Relaxed structures: P4/mmm TaRu(101) on Fm-3m CeO2(110)

3 cells of TaRu(101) on 2 of CeO2(110), with [1-1-1] along [001]; the film is strained by +2.9% and −2.6% in the plane and −0.2% along its normal. The learned potential PET-MAD placed the film on the substrate, for up to three pairs of terminations. DFT then relaxed up to 6 Å on each side of the interface, with the rest of the substrate held and the rest of the film rigid, and the same atoms of each slab alone.

The interface (20 Ce, 40 O, 18 Ru and 18 Ta atoms), relaxed in r2SCAN+rVV10:
96
Lattice="0 5.4222 0 -7.6681 0 0 0 0 44.8" pbc="T T F"
O -3.834 1.415 6.843
O 0 1.415 6.843
O -3.843 3.987 6.848
O -0.008 3.987 6.848
Ce -5.75 2.706 6.972
Ce -1.916 2.706 6.972
Ce -3.833 5.419 8.607
Ce 0.001 5.419 8.607
O -5.748 1.36 8.718
O -1.915 1.36 8.718
O -5.751 4.057 8.719
O -1.917 4.057 8.719
O -3.833 1.354 10.635
O 0.001 1.354 10.635
O -3.835 4.06 10.634
O -0.001 4.06 10.634
Ce -5.751 2.711 10.679
Ce -1.917 2.711 10.679
Ce -3.834 0 12.543
Ce 0 0 12.543
O -5.751 1.355 12.543
O -1.917 1.355 12.543
O -5.751 4.067 12.543
O -1.917 4.067 12.543
O -3.834 1.355 14.46
O 0 1.355 14.46
Ce -5.751 2.711 14.46
Ce -1.917 2.711 14.46
O -3.834 4.067 14.46
O 0 4.067 14.46
Ce -3.834 0 16.377
Ce 0 0 16.377
O -5.751 1.355 16.377
O -1.917 1.355 16.377
O -5.751 4.067 16.377
O -1.917 4.067 16.377
O -3.834 1.355 18.294
O 0 1.355 18.294
Ce -5.751 2.711 18.294
Ce -1.917 2.711 18.294
O -3.834 4.067 18.294
O 0 4.067 18.294
Ce -7.665 0.007 20.163
Ce -3.837 0.009 20.18
O -1.927 1.375 20.25
O -5.744 1.362 20.269
O -5.736 4.056 20.319
O -1.93 4.079 20.297
Ce -5.755 2.671 22.087
Ce -1.921 2.709 22.054
O -0.014 1.31 22.159
O -3.829 1.406 22.209
O -7.655 4.003 22.37
O -3.846 4.106 22.515
Ce -0.127 0.042 23.961
Ce -3.769 0.27 24.078
O -1.695 1.692 24.337
O -5.891 1.14 24.381
O -2.129 4.154 25.286
O -5.316 4.328 25.446
Ta -1.319 2.388 26.207
Ta -6.171 0.644 26.509
Ta -3.729 4.124 26.711
Ru -6.383 3.17 26.861
Ru -1.113 5.199 26.873
Ru -3.684 1.476 26.993
Ru -7.559 1.466 28.928
Ta -7.559 4.172 28.873
Ta -2.406 0.6 28.977
Ta -5.02 2.397 28.954
Ru -2.42 3.317 28.991
Ru -5.012 5.096 28.972
Ru -3.715 1.506 31.101
Ru -6.285 3.308 31.08
Ru -1.136 5.121 31.104
Ta -6.261 0.62 31.27
Ta -1.128 2.435 31.276
Ta -3.693 4.24 31.291
Ru -4.722 0.098 33.513
Ta -2.166 1.002 33.513
Ru -7.278 1.906 33.513
Ta -4.722 2.809 33.513
Ru -2.166 3.713 33.513
Ta -7.278 4.617 33.513
Ru -0.862 0.14 35.767
Ta -5.974 1.039 35.783
Ru -3.418 1.947 35.767
Ta -0.861 2.846 35.783
Ru -5.974 3.754 35.767
Ta -3.417 4.654 35.783
Ru -4.692 0.144 37.827
Ru -7.248 1.952 37.827
Ru -2.136 3.759 37.827
Ta -2.138 1.042 38.045
Ta -4.694 2.849 38.045
Ta -7.25 4.656 38.045

The strained slab of P4/mmm TaRu(101) alone (18 Ru and 18 Ta atoms), relaxed in r2SCAN+rVV10:
36
Lattice="0 5.4222 0 -7.6681 0 0 0 0 25.6" pbc="T T F"
Ta -6.539 0.178 7.04
Ta -1.427 1.985 7.04
Ta -3.983 3.793 7.04
Ru -3.979 1.083 7.308
Ru -6.535 2.89 7.308
Ru -1.423 4.698 7.308
Ta -2.708 0.174 9.348
Ru -0.148 1.077 9.323
Ta -5.264 1.981 9.348
Ru -2.704 2.884 9.323
Ta -0.151 3.789 9.348
Ru -5.26 4.691 9.323
Ru -3.969 1.105 11.492
Ru -6.525 2.912 11.492
Ru -1.413 4.72 11.492
Ta -6.509 0.22 11.7
Ta -1.397 2.027 11.7
Ta -3.953 3.834 11.7
Ta -2.402 0.611 13.913
Ru -7.514 1.515 13.913
Ta -4.958 2.419 13.913
Ru -2.402 3.322 13.913
Ta -7.514 4.226 13.913
Ru -4.958 5.13 13.913
Ta -6.21 0.648 16.184
Ru -3.654 1.556 16.167
Ta -1.098 2.456 16.184
Ru -6.21 3.364 16.167
Ta -3.654 4.263 16.184
Ru -1.098 5.171 16.167
Ru -7.484 1.561 18.228
Ru -2.372 3.368 18.228
Ru -4.928 5.176 18.228
Ta -2.374 0.651 18.445
Ta -4.93 2.458 18.445
Ta -7.486 4.266 18.445
